Relaxed surfaces of La5Ge3N (I4/mcm)

Miller indices refer to the conventional cell with roughly a = 8.3 Å, c = 14.3 Å. A slab's termination, or an adsorbate's site, needn't be the most stable one. Unless it was free, the lattice is the bulk crystal's, which may come from another functional.

A (100) slab with GeLa5N beyond the crystal's formula (34 Ge, 60 La and 12 N atoms), relaxed in r2SCAN:
106
Lattice="14.2906 0 0 0 16.7141 0 0 0 26.5798" pbc="T T F"
La 4.874 2.668 7.946
La 12.147 5.478 7.928
La 9.289 11.236 7.928
La 2.272 14.046 7.946
La 9.353 2.558 7.968
La 2.256 5.635 7.969
La 4.89 11.079 7.969
La 12.083 14.156 7.968
Ge 0.05 3.501 8.339
Ge 7.143 4.732 8.283
Ge 0.002 11.982 8.283
Ge 7.096 13.213 8.339
N 10.743 4.075 8.946
N 10.693 12.639 8.946
N 3.579 4.154 8.981
La 6.718 7.887 9.03
La 0.428 8.828 9.03
N 3.566 12.56 8.981
La 0.351 0.397 9.119
La 6.795 16.317 9.119
Ge 3.573 8.357 9.314
Ge 3.573 0 9.398
Ge 10.718 0 9.423
Ge 7.119 2.904 10.191
Ge 0.044 5.378 10.201
Ge 7.101 11.336 10.201
Ge 0.027 13.81 10.191
La 9.261 5.332 10.438
La 12.175 11.382 10.438
La 12.175 2.803 10.468
La 5.02 5.372 10.535
La 2.125 11.342 10.535
La 9.261 13.911 10.468
La 2.176 2.941 10.576
La 4.969 13.773 10.576
La 12.288 7.098 11.933
La 9.148 9.617 11.933
La 9.17 1.208 11.992
La 2.1 7.096 11.991
Ge 7.162 7.129 11.958
La 5.045 9.618 11.991
Ge 14.274 9.585 11.958
La 12.266 15.506 11.992
Ge 0.057 1.221 12.096
La 5.032 1.263 12.103
La 2.113 15.451 12.103
Ge 7.088 15.493 12.096
N 10.718 8.357 13.113
Ge 10.705 4.179 13.227
Ge 10.731 12.536 13.227
N 10.718 0 13.281
La 0 4.179 13.29
La 7.145 4.179 13.29
N 3.573 8.357 13.298
La 0 12.536 13.29
La 7.145 12.536 13.29
Ge 3.585 4.179 13.353
Ge 3.56 12.536 13.353
N 3.573 0 13.467
La 9.258 7.094 14.476
Ge 14.234 7.136 14.484
Ge 7.202 9.578 14.484
La 12.178 9.621 14.476
Ge 7.129 1.228 14.622
La 2.003 1.259 14.647
La 12.191 1.261 14.589
La 5.121 7.149 14.588
La 2.025 9.565 14.588
Ge 0.017 15.486 14.622
La 5.143 15.455 14.647
La 9.245 15.453 14.589
La 9.27 2.985 16.045
La 12.114 5.416 16.004
La 9.322 11.298 16.004
La 12.166 13.729 16.045
La 5.03 3.025 16.142
La 2.116 5.554 16.112
La 5.03 11.16 16.112
La 2.116 13.689 16.142
Ge 14.247 2.979 16.378
Ge 7.172 5.453 16.388
Ge 14.264 11.261 16.388
Ge 7.189 13.735 16.378
Ge 3.573 8.357 17.157
Ge 10.718 8.357 17.182
Ge 10.718 0 17.266
La 7.573 0.47 17.549
La 13.94 7.96 17.461
La 7.496 8.754 17.461
La 13.863 16.244 17.549
N 10.712 4.203 17.599
N 3.547 4.282 17.634
N 3.598 12.432 17.634
N 10.724 12.511 17.599
Ge 14.241 4.856 18.241
Ge 7.195 11.858 18.241
Ge 7.147 3.625 18.297
Ge 14.289 13.089 18.297
La 12.035 2.722 18.611
La 9.417 5.689 18.633
La 4.938 5.799 18.612
La 2.208 10.915 18.612
La 12.019 11.025 18.633
La 9.401 13.992 18.611
La 2.144 2.879 18.651
La 5.002 13.836 18.651

A (100) slab with Ge2La14N4 beyond the crystal's formula (32 Ge, 64 La and 14 N atoms), relaxed in r2SCAN:
110
Lattice="14.2906 0 0 0 16.7141 0 0 0 32.3541" pbc="T T F"
N 11.199 5.475 9.03
La 9.05 5.2 9.314
La 12.235 3.61 9.377
La 12.149 7.001 10.654
Ge 7.174 7.277 10.702
La 2.291 6.925 10.844
La 5.158 9.697 10.79
La 9.265 9.783 10.846
La 4.795 1.535 10.902
La 9.246 1.471 10.893
La 2.307 14.873 10.928
La 11.981 15.099 10.862
Ge 0.082 9.058 11.223
N 3.558 16.568 11.723
La 6.626 4.486 11.835
N 3.659 8.413 11.838
N 10.696 16.631 11.846
N 10.628 8.388 11.86
La 13.808 12.089 11.941
La 0.5 4.008 12.059
Ge 10.609 4.034 12.085
La 7.041 12.679 12.143
Ge 3.572 4.12 12.224
Ge 10.649 12.559 12.228
Ge 3.824 12.552 12.301
Ge 7.069 1.049 13.02
Ge 14.273 15.38 12.964
Ge 0.062 7.194 13.07
La 1.962 1.131 13.248
La 12.267 1.229 13.229
La 9.161 7.008 13.187
Ge 7.146 9.714 13.217
La 2.209 9.782 13.268
La 5.084 7.189 13.392
La 12.089 9.518 13.429
La 4.948 15.504 13.513
La 9.302 15.483 13.507
La 12.251 5.368 14.742
La 9.181 2.949 14.814
Ge 0.004 2.927 14.889
La 5.023 2.899 14.872
Ge 7.115 5.399 14.876
La 2.104 5.475 14.893
La 9.237 11.292 14.912
Ge 14.27 11.256 14.935
La 2.043 13.707 14.915
La 12.253 13.788 14.929
La 5.046 11.229 15.022
Ge 7.147 13.772 14.978
N 10.738 4.164 16.056
La 0 0 16.177
Ge 3.513 0.002 16.184
La 7.145 0 16.177
N 3.555 4.145 16.165
Ge 10.698 8.326 16.162
La 0 8.357 16.177
Ge 3.593 8.388 16.192
La 7.145 8.357 16.177
N 10.736 12.569 16.189
Ge 10.778 16.712 16.17
N 3.553 12.55 16.298
La 9.244 5.485 17.332
La 2.037 2.926 17.426
Ge 7.143 2.942 17.377
La 12.248 3.008 17.44
La 5.053 5.422 17.442
Ge 0.021 5.458 17.419
La 12.186 11.239 17.461
Ge 7.175 11.315 17.478
La 5.109 13.765 17.54
La 9.267 13.816 17.482
Ge 14.287 13.787 17.465
La 2.04 11.346 17.612
La 4.989 1.231 18.847
La 9.343 1.21 18.841
La 2.202 7.196 18.926
La 9.207 9.525 18.962
La 12.082 6.932 19.086
Ge 7.145 7 19.137
La 2.024 15.485 19.125
La 12.329 15.583 19.106
La 5.13 9.706 19.167
Ge 14.229 9.52 19.284
Ge 7.222 15.665 19.334
Ge 0.017 1.334 19.39
Ge 3.642 4.155 20.126
Ge 10.467 4.163 20.053
Ge 10.719 12.594 20.13
La 7.249 4.035 20.211
Ge 3.682 12.68 20.269
La 13.791 12.706 20.295
La 0.482 4.625 20.413
N 3.595 0.083 20.508
N 3.663 8.326 20.494
N 10.631 8.301 20.516
La 7.664 12.228 20.519
N 10.733 0.146 20.631
Ge 14.209 7.656 21.131
La 11.983 1.841 21.426
La 2.31 1.615 21.492
La 5.026 6.931 21.508
La 12 9.789 21.51
La 5.044 15.243 21.461
La 9.496 15.179 21.452
La 9.133 7.017 21.564
Ge 7.116 9.437 21.652
La 2.141 9.713 21.7
La 5.24 11.514 23.04
La 2.056 13.104 22.977
N 3.091 11.24 23.324

A (001) slab (12 Ge, 20 La and 4 N atoms), relaxed in r2SCAN+rVV10:
36
Lattice="8.2921 0 0 0 8.2921 0 0 0 29.8738" pbc="T T F"
Ge 0.153 0.04 8.481
N 7.484 4.829 8.454
La 6.024 6.473 8.921
La 1.229 5.519 9.077
La 7.013 2.762 9.216
La 2.711 1.288 9.305
Ge 3.203 7.216 11.243
Ge 5.163 1.003 11.291
Ge 1.22 2.993 11.299
Ge 7.174 5.285 11.515
La 8.281 8.251 11.455
La 4.149 4.126 11.592
La 7.021 2.846 13.408
La 1.308 5.45 13.431
La 2.845 1.279 13.5
La 5.466 7.002 13.495
N 0.037 4.122 14.879
Ge 4.189 4.129 14.872
Ge 0.043 8.275 14.963
N 4.183 8.268 14.956
La 1.32 2.856 16.34
La 6.992 5.425 16.334
La 5.454 1.304 16.403
La 2.875 6.992 16.427
La 0.002 8.272 18.242
Ge 3.028 1.139 18.319
La 4.135 4.105 18.38
Ge 1.017 5.149 18.543
Ge 5.366 7.139 18.536
Ge 7.349 3.07 18.592
La 6.857 5.434 20.53
La 2.867 6.909 20.619
La 5.375 1.373 20.758
La 1.878 2.327 20.914
N 3.338 0.682 21.38
Ge 4.3 4.186 21.353

A (001) slab (18 Ge, 30 La and 6 N atoms), relaxed in r2SCAN+rVV10:
54
Lattice="8.2921 0 0 0 8.2921 0 0 0 36.9907" pbc="T T F"
Ge 0.137 0.048 8.505
N 7.474 4.835 8.466
La 6.01 6.474 8.947
La 1.217 5.526 9.09
La 6.997 2.771 9.232
La 2.692 1.306 9.319
Ge 5.148 1.008 11.31
Ge 1.198 3.009 11.311
Ge 3.206 7.23 11.251
Ge 7.156 5.282 11.539
La 8.264 8.252 11.478
La 4.141 4.133 11.623
La 7.022 2.846 13.441
La 2.82 1.297 13.5
La 1.3 5.451 13.452
La 5.457 7.015 13.523
N 4.141 0.003 14.947
N 0.048 4.117 14.899
Ge 4.166 4.131 14.946
Ge 0.029 8.287 14.992
La 5.461 1.295 16.404
La 1.324 2.828 16.386
La 7.024 5.422 16.368
La 2.856 6.983 16.411
Ge 3.007 1.154 18.495
Ge 7.162 2.988 18.495
La 4.174 4.138 18.495
Ge 1.165 5.278 18.495
Ge 5.348 7.098 18.495
La 0.014 8.276 18.495
La 5.461 1.295 20.586
La 1.324 2.828 20.605
La 7.024 5.422 20.622
La 2.856 6.983 20.58
N 4.141 0.003 22.044
Ge 4.166 4.131 22.044
Ge 0.029 8.287 21.999
N 0.048 4.117 22.092
La 2.82 1.297 23.49
La 1.3 5.451 23.538
La 5.457 7.015 23.468
La 7.022 2.846 23.55
La 4.141 4.133 25.367
Ge 7.156 5.282 25.451
La 8.264 8.252 25.512
Ge 5.148 1.008 25.68
Ge 1.198 3.009 25.68
Ge 3.206 7.23 25.74
La 2.692 1.306 27.672
La 6.997 2.771 27.759
La 1.217 5.526 27.901
La 6.01 6.474 28.044
Ge 0.137 0.048 28.486
N 7.474 4.835 28.525

A (112) slab (18 Ge, 30 La and 6 N atoms), relaxed in r2SCAN+rVV10:
54
Lattice="9.2211 0 0 0 11.7268 0 0 0 29.2161" pbc="T T F"
La 2.364 2.158 8.149
N 4.438 2.755 8.283
La 0.424 5.816 8.258
Ge 8.561 3.193 8.621
La 5.979 1.157 8.86
La 5.551 4.715 8.872
Ge 7.425 7.056 10.015
La 0.86 9.066 9.985
Ge 2.848 6.034 10.187
La 4.786 8.804 10.173
Ge 7.347 10.44 10.253
Ge 3.003 11.668 10.271
La 9.055 1.181 11.14
Ge 6.344 2.98 11.434
La 8.976 4.773 11.507
La 3.224 2.994 11.733
N 0.952 8.895 12.209
N 0.931 2.896 12.267
La 5.648 0.019 12.447
La 5.683 5.867 12.541
La 7.895 8.842 12.857
La 2.119 7.041 13.161
Ge 4.746 8.803 13.249
La 2.107 10.684 13.241
Ge 3.629 1.391 14.608
La 0.841 2.843 14.59
La 6.417 2.843 14.627
Ge 3.629 4.577 14.608
Ge 8.239 5.869 14.608
Ge 8.239 11.723 14.608
Ge 2.512 8.803 15.967
La 5.151 10.684 15.975
La 5.138 7.041 16.056
La 8.583 8.842 16.359
La 1.575 5.867 16.675
La 1.61 0.019 16.769
N 6.326 2.896 16.949
N 6.305 8.895 17.007
La 4.034 2.994 17.483
La 7.503 4.773 17.71
Ge 0.914 2.98 17.782
La 7.423 1.181 18.076
Ge 4.254 11.668 18.945
Ge 4.409 6.034 19.029
La 2.471 8.804 19.043
Ge 9.132 10.44 18.963
Ge 9.053 7.056 19.201
La 6.398 9.066 19.231
La 1.706 4.715 20.344
La 1.279 1.157 20.356
Ge 7.917 3.193 20.595
N 2.82 2.755 20.933
La 6.833 5.816 20.958
La 4.893 2.158 21.067

A (100) slab (18 Ge, 30 La and 6 N atoms), relaxed in r2SCAN+rVV10:
54
Lattice="8.2921 0 0 0 14.2338 0 0 0 26.5273" pbc="T T F"
La 2.66 2.241 7.943
La 5.633 4.876 7.943
La 5.633 9.358 7.943
La 2.66 11.993 7.943
Ge 4.757 0 8.307
Ge 3.535 7.117 8.307
N 4.146 3.558 8.981
N 4.146 10.675 8.981
La 7.866 0 9.055
La 0.426 7.117 9.055
Ge 0 3.558 9.341
Ge 0 10.675 9.341
Ge 2.918 0 10.152
Ge 5.374 7.117 10.152
La 5.406 2.131 10.5
La 2.886 4.985 10.5
La 2.886 9.248 10.5
La 5.406 12.102 10.5
Ge 7.1 0 12.045
La 1.241 2.073 11.953
La 7.052 5.044 11.953
Ge 1.192 7.117 12.045
La 7.052 9.19 11.953
La 1.241 12.161 11.953
La 4.146 0 13.264
N 0 3.558 13.264
Ge 4.146 3.558 13.264
La 4.146 7.117 13.264
N 0 10.675 13.264
Ge 4.146 10.675 13.264
Ge 1.192 0 14.482
Ge 7.1 7.117 14.482
La 7.052 2.073 14.574
La 1.241 5.044 14.574
La 1.241 9.19 14.574
La 7.052 12.161 14.574
La 2.886 2.131 16.027
La 5.406 4.985 16.027
La 5.406 9.248 16.027
La 2.886 12.102 16.027
Ge 5.374 0 16.376
Ge 2.918 7.117 16.376
Ge 0 3.558 17.187
Ge 0 10.675 17.187
La 0.426 0 17.472
N 4.146 3.558 17.546
La 7.866 7.117 17.472
N 4.146 10.675 17.546
Ge 3.535 0 18.22
Ge 4.757 7.117 18.22
La 5.633 2.241 18.584
La 2.66 4.876 18.584
La 2.66 9.358 18.584
La 5.633 11.993 18.584

A (314) slab (30 Ge, 50 La and 10 N atoms), relaxed in r2SCAN+rVV10:
90
Lattice="9.2211 0 0 -1.7645 25.1393 0 0 0 26.3466" pbc="T T F"
La 4.864 4.053 8.007
La 0.115 7.769 8.112
La 5.768 9.379 8.327
N 7.916 9.507 8.408
Ge 2.055 4.974 8.54
La 6.945 14.033 8.784
Ge 2.512 9.543 9.134
Ge 6.481 6.366 9.203
La 3.541 12.608 9.163
Ge 4.489 15.634 9.199
La -1.386 24.979 9.258
La -0.141 11.19 9.504
Ge 0.865 18.865 9.592
La 1.256 15.726 9.684
Ge 5.53 20.467 9.712
N 4.706 2.734 9.796
La 6.999 17.524 9.975
La -0.823 21.415 9.968
N 8.126 15.451 10.051
La 2.74 21.552 10.141
La 5.725 0.664 10.219
Ge 5.595 22.995 10.448
La 2.418 2.757 10.495
La -0.249 5.141 10.503
La 3.52 6.899 10.488
Ge 8.475 2.092 10.645
La 3.592 18.245 10.717
Ge 6.282 11.886 11.026
Ge 1.037 24.251 11.037
Ge 0.942 8.614 11.099
La 7.023 8.403 11.546
Ge 1.705 12.996 11.533
La 5.786 4.046 11.649
N 4.716 8.263 12.048
La 3.538 10.276 11.995
La 4.479 14.609 12.178
N -0.874 20.902 12.166
La -0.96 14.649 12.37
La 0.222 18.8 12.578
La 6.079 20.653 12.741
Ge 1.748 16.126 12.823
La 7.132 24.732 12.752
Ge 2.859 4.573 13.137
Ge 2.93 20.536 13.053
La 0 10.94 13.173
Ge 6.362 17.308 13.21
La 3.728 23.51 13.173
Ge 6.292 1.345 13.294
Ge 7.473 5.755 13.524
La 3.142 1.228 13.606
La 0.325 22.288 13.595
La 8.999 3.08 13.769
La 0.96 7.232 13.977
N 0.874 0.979 14.18
La 4.742 7.271 14.168
N 4.506 13.618 14.299
La 5.684 11.605 14.352
La 3.435 17.834 14.698
Ge 7.516 8.884 14.814
La 2.199 13.478 14.801
Ge 8.279 13.267 15.247
Ge 2.939 9.995 15.321
Ge 6.42 22.769 15.31
La 5.629 3.636 15.629
Ge 0.746 19.788 15.702
La 0.249 16.74 15.843
La 5.701 14.981 15.859
La 6.803 19.124 15.851
Ge 1.862 24.025 15.898
La 3.496 21.217 16.127
La 6.481 0.328 16.206
N 1.095 6.43 16.296
La 0.823 0.466 16.379
La 2.222 4.357 16.372
Ge 3.691 1.414 16.635
N 4.515 19.147 16.551
La 7.965 6.155 16.663
Ge 8.357 3.016 16.755
La 0.141 10.691 16.843
Ge 4.732 6.246 17.148
Ge 2.74 15.514 17.143
La -0.378 22.041 17.089
La 5.681 9.273 17.183
Ge 6.709 12.338 17.213
La 2.276 7.848 17.563
Ge 7.166 16.906 17.806
N 1.305 12.374 17.939
La 3.453 12.501 18.02
La -0.115 14.111 18.234
La 4.357 17.828 18.339

A (312) slab (30 Ge, 50 La and 10 N atoms), relaxed in r2SCAN+rVV10 with the first 30 atoms held:
90
Lattice="9.2211 0 0 3.529 21.5681 0 0 0 28.0309" pbc="T T F"
La 2.318 2.004 11.821
La 8.977 5.611 11.971
Ge 8.405 2.425 12.093
La 5.249 10.602 12.591
La 2.688 14.209 12.741
Ge 8.239 8.885 12.785
La 6.334 14.345 12.829
Ge 10.004 19.669 12.785
La 3.773 17.952 12.98
Ge 6.308 4.561 13.477
La 5.737 1.375 13.599
La 3.175 4.982 13.75
Ge 3.629 8.188 13.862
La 0 0 14.015
N 0.882 5.392 14.015
La 1.765 10.784 14.015
N 2.647 16.176 14.015
Ge 9.122 13.38 14.169
La 9.575 16.586 14.281
La 7.014 20.193 14.431
Ge 6.442 17.007 14.554
La 8.977 3.616 15.051
Ge 2.746 1.899 15.246
La 6.416 7.223 15.201
Ge 4.511 12.683 15.246
La 10.063 7.359 15.29
La 7.501 10.966 15.44
Ge 4.345 19.143 15.938
La 3.773 15.957 16.06
La 10.433 19.564 16.21
La 1.784 10.427 8.143
La 1.139 6.546 8.212
Ge 8.513 12.238 8.363
Ge 8.054 18.102 8.807
La 4.937 18.771 8.841
N 9.966 8.59 8.986
La 7.348 15.279 8.968
La 10.944 13.975 9.143
Ge 7.633 5.765 9.184
La 9.458 3.071 9.311
Ge 1.789 0.289 9.366
La 7.658 8.925 9.4
La 5.403 12.499 9.464
N 12.118 19.143 9.578
Ge 4.367 9.587 9.759
La 8.152 21.202 10.14
La 10.713 17.555 10.152
Ge 4.485 15.686 10.364
La 5.692 3.394 10.503
Ge 2.602 5.054 10.516
La 11.774 21.169 10.485
Ge 2.649 11.454 10.937
La 5.141 6.855 11.214
La 1.884 8.382 11.301
La 8.701 11.926 11.375
Ge 9.17 15.067 11.439
N 4.685 1.562 11.467
N 6.359 12.37 11.493
Ge 5.446 20.419 11.634
La 7.455 17.916 11.699
La 5.296 3.653 16.331
Ge 7.304 1.149 16.397
N 6.391 9.198 16.538
Ge 3.58 6.501 16.592
N 8.065 20.006 16.564
La 4.049 9.643 16.656
La 10.867 13.186 16.73
La 7.609 14.713 16.817
Ge 10.101 10.114 17.094
La 0.976 0.399 17.546
Ge 10.148 16.514 17.515
La 7.059 18.174 17.528
Ge 8.265 5.882 17.667
La 4.598 0.366 17.891
La 2.037 4.013 17.879
Ge 8.384 11.981 18.272
N 0.632 2.425 18.453
La 7.347 9.069 18.567
La 5.092 12.643 18.631
La 3.292 18.497 18.72
Ge 10.961 21.279 18.665
Ge 5.117 15.803 18.847
La 1.806 7.593 18.888
N 2.784 12.978 19.045
La 5.402 6.289 19.063
La 7.813 2.797 19.19
Ge 4.696 3.467 19.224
Ge 4.237 9.33 19.668
La 11.611 15.022 19.818
La 10.966 11.141 19.888

A (114) slab (24 Ge, 40 La and 8 N atoms), relaxed in r2SCAN+rVV10:
72
Lattice="11.7268 0 0 5.8634 13.7174 0 0 0 27.8082" pbc="T T F"
N 7.673 8.475 8.202
La 8.74 10.414 8.212
Ge 8.795 0.464 8.443
La 5.523 8.377 8.726
Ge 8.765 13.593 8.717
La 8.825 3.476 8.901
La 12.277 12.356 9.034
La 12.83 8.489 9.074
La 5.481 12.547 9.367
La 1.133 2.198 9.64
La 4.825 2.098 9.679
Ge 11.624 5.37 9.663
Ge 6.02 5.365 9.77
La 8.76 7.123 9.78
Ge 14.76 10.742 10.078
Ge 10.701 9.812 10.584
N 2.983 2.911 10.725
Ge 6.954 10.026 10.854
N 8.795 2.921 11.02
La 3.015 5.299 10.986
La 8.764 0.602 11.355
Ge 14.715 8.527 11.541
La 8.864 12.473 11.571
La 10.669 3.775 12.232
La 11.733 7.202 12.152
Ge 11.865 0.502 12.309
La 6.967 3.82 12.279
Ge 5.744 0.488 12.399
La 5.893 7.395 12.366
La 12.783 10.905 12.653
La 4.722 10.976 12.797
Ge 8.798 6.388 12.924
La 2.956 2.156 13.066
La 8.896 9.464 13.142
Ge 4.342 4.881 13.907
Ge 13.248 4.876 13.901
N 8.892 11.709 13.899
N 14.561 11.765 13.909
La 8.695 0.293 14.666
La 14.634 7.601 14.743
Ge 8.792 3.369 14.884
La 7.004 12.499 15.011
La 10.67 12.57 15.156
La 11.697 2.362 15.442
Ge 11.846 9.269 15.409
La 10.624 5.937 15.529
Ge 5.725 9.255 15.499
La 6.921 5.982 15.577
La 5.857 2.555 15.656
La 14.59 11.002 16.237
Ge 2.875 1.23 16.268
La 8.826 9.155 16.454
La 2.848 4.459 16.822
N 8.795 6.836 16.788
Ge 16.5 13.448 16.954
N 14.607 6.846 17.083
Ge 12.752 13.663 17.224
Ge 8.694 12.732 17.731
La 8.83 2.634 18.028
Ge 11.571 4.392 18.038
Ge 5.966 4.387 18.146
La 12.766 7.659 18.129
La 4.73 7.559 18.169
La 6.245 10.927 18.441
La 4.761 1.268 18.735
La 11.177 11.119 18.774
La 8.765 6.281 18.908
La 12.067 1.38 19.082
Ge 14.688 9.882 19.091
Ge 8.795 9.293 19.365
N 9.917 1.282 19.606
La 14.714 13.06 19.597

A (114) slab (36 Ge, 60 La and 12 N atoms), relaxed in r2SCAN+rVV10:
108
Lattice="11.7268 0 0 5.8634 13.7174 0 0 0 33.8923" pbc="T T F"
N 7.703 8.434 8.221
La 8.771 10.356 8.164
Ge 8.827 0.451 8.302
Ge 8.626 13.572 8.642
La 5.545 8.319 8.746
La 8.8 3.492 8.88
La 12.324 12.313 8.964
La 12.737 8.41 9.082
La 5.499 12.504 9.214
La 4.741 2.071 9.616
La 1.059 2.199 9.638
Ge 11.616 5.397 9.745
Ge 6.02 5.309 9.783
La 8.766 7.116 9.876
Ge 14.765 10.671 9.997
Ge 10.641 9.759 10.644
N 2.94 2.889 10.709
Ge 7.031 9.899 10.896
N 8.805 2.867 10.977
La 2.984 5.269 11.039
La 8.77 0.53 11.194
Ge 14.71 8.493 11.489
La 8.827 12.406 11.493
Ge 11.816 0.445 12.253
Ge 5.758 0.453 12.272
La 6.951 3.73 12.268
La 10.646 3.72 12.264
La 11.695 7.265 12.322
La 5.908 7.339 12.374
La 12.786 10.922 12.566
La 4.765 10.958 12.668
Ge 8.801 6.31 13.046
La 2.94 2.146 13.077
La 8.803 9.446 13.453
N 8.839 11.763 13.784
N 14.61 11.79 13.786
Ge 4.475 4.833 13.933
Ge 13.125 4.829 13.932
La 8.766 0.36 14.45
La 14.663 7.488 14.757
Ge 8.799 3.435 14.897
La 7.013 12.587 15.004
La 10.632 12.593 15.034
Ge 5.847 9.211 15.367
Ge 11.746 9.232 15.36
La 11.754 2.538 15.74
La 6.968 5.999 15.678
La 10.624 5.998 15.674
La 5.846 2.557 15.781
La 14.622 10.906 16.003
Ge 2.934 1.264 16.104
La 2.93 4.386 16.749
N 8.798 6.73 16.94
Ge 16.43 13.568 16.918
N 2.929 6.719 16.952
Ge 12.887 13.599 16.975
La 8.796 9.064 17.143
Ge 8.793 12.186 17.788
La 8.832 2.544 17.889
La 5.881 10.893 18.112
La 4.759 7.45 18.214
La 12.829 7.452 18.219
La 11.7 10.912 18.152
Ge 5.88 4.238 18.525
Ge 11.707 4.217 18.533
La 1.094 0.857 18.858
La 4.714 0.863 18.888
Ge 14.655 10.015 18.996
La 8.791 5.962 19.136
La 14.687 13.09 19.442
Ge 7.252 8.616 19.959
Ge 10.329 8.621 19.96
N 2.888 1.686 20.108
N 8.843 1.66 20.107
La 2.924 4.004 20.44
Ge 14.653 7.139 20.847
La 8.787 11.304 20.816
La 6.962 2.491 21.224
La 10.667 2.527 21.327
La 5.819 6.11 21.518
La 11.758 6.184 21.57
La 4.776 9.719 21.625
La 12.808 9.729 21.628
Ge 5.969 12.997 21.62
Ge 11.638 13.005 21.639
La 2.9 1.044 22.4
Ge 8.744 4.956 22.403
La 14.683 12.919 22.698
La 8.742 8.181 22.854
N 14.649 10.583 22.916
Ge 4.695 3.551 22.997
Ge 12.812 3.69 23.248
N 8.787 10.56 23.183
Ge 8.688 2.779 23.895
La 2.961 6.333 24.016
Ge 5.706 8.14 24.109
Ge 11.838 8.052 24.148
La 10.668 11.251 24.254
La 6.986 11.379 24.276
La 6.228 0.945 24.678
La 10.716 5.039 24.811
La 11.13 1.136 24.929
La 14.653 9.958 25.012
La 6.182 5.13 25.146
Ge 8.964 13.595 25.25
Ge 14.626 12.999 25.59
La 2.956 3.094 25.728
N 4.024 5.015 25.671

A (213) slab (24 Ge, 40 La and 8 N atoms), relaxed in r2SCAN+rVV10 with the first 32 atoms held:
72
Lattice="9.2211 0 0 3.7283 18.1629 0 0 0 26.5966" pbc="T T F"
Ge 2.746 5.115 11.472
N 4.611 14.196 11.472
La 8.977 0.166 11.577
Ge 7.357 6.357 11.792
La 5.737 12.188 11.913
La 11.539 14.074 11.945
Ge 6.308 1.958 11.974
La 10.144 7.974 12.124
La 9.221 17.035 12.203
La 4.57 7.934 12.281
Ge 8.405 13.95 12.431
La 3.175 1.833 12.46
La 8.977 3.72 12.492
Ge 7.357 9.551 12.613
La 5.737 15.742 12.828
N 0.882 1.712 12.933
Ge 2.746 10.793 12.933
La 5.493 4.551 13.664
N 10.103 7.39 14.394
Ge 11.968 16.472 14.394
La 8.977 11.523 14.499
Ge 7.357 17.714 14.714
La 2.008 5.382 14.835
La 7.811 7.268 14.867
Ge 6.308 13.315 14.896
La 6.416 1.168 15.046
La 5.493 10.229 15.124
La 0.841 1.128 15.203
Ge 4.677 7.144 15.353
La 3.175 13.19 15.382
La 8.977 15.077 15.414
Ge 3.629 2.745 15.535
La 4.023 18.077 8.16
La 3.343 6.988 8.826
N 4.498 2.744 8.885
La 5.563 0.795 9.014
Ge 6.436 11.987 9.005
Ge 11.021 13.61 8.997
La 9.006 5.783 9.052
Ge 10.095 8.659 9.059
La 2.341 2.993 9.153
La 4.68 14.587 9.223
Ge 8.435 2.418 9.267
La 6.836 8.857 9.547
La 8.219 14.712 9.459
Ge 11.098 16.221 9.558
La 3.329 10.629 9.653
La 5.838 4.278 9.903
N 4.476 8.588 9.909
Ge 6.44 17.56 10.057
La 9.143 11.466 10.312
Ge 8.247 3.921 15.914
La 1.973 8.891 15.9
N 10.097 13 15.95
La 5.593 15.811 17.033
Ge 8.079 9.726 17.102
N 6.461 0.488 17.435
La 5.414 4.87 17.405
Ge 3.743 11.18 17.638
La 11.359 16.555 17.694
La 4.127 0.196 17.789
La 1.691 3.478 17.813
Ge 2.622 6.393 17.79
La 6.545 12.536 17.842
La 10.122 12.48 18.133
Ge 0.856 0.426 18.274
La 5.138 8.342 18.319
Ge 3.741 13.691 18.302
Ge 8.322 15.276 18.323
La 7.621 2.005 18.532
N 6.562 6.589 18.469
La 8.702 6.931 18.494
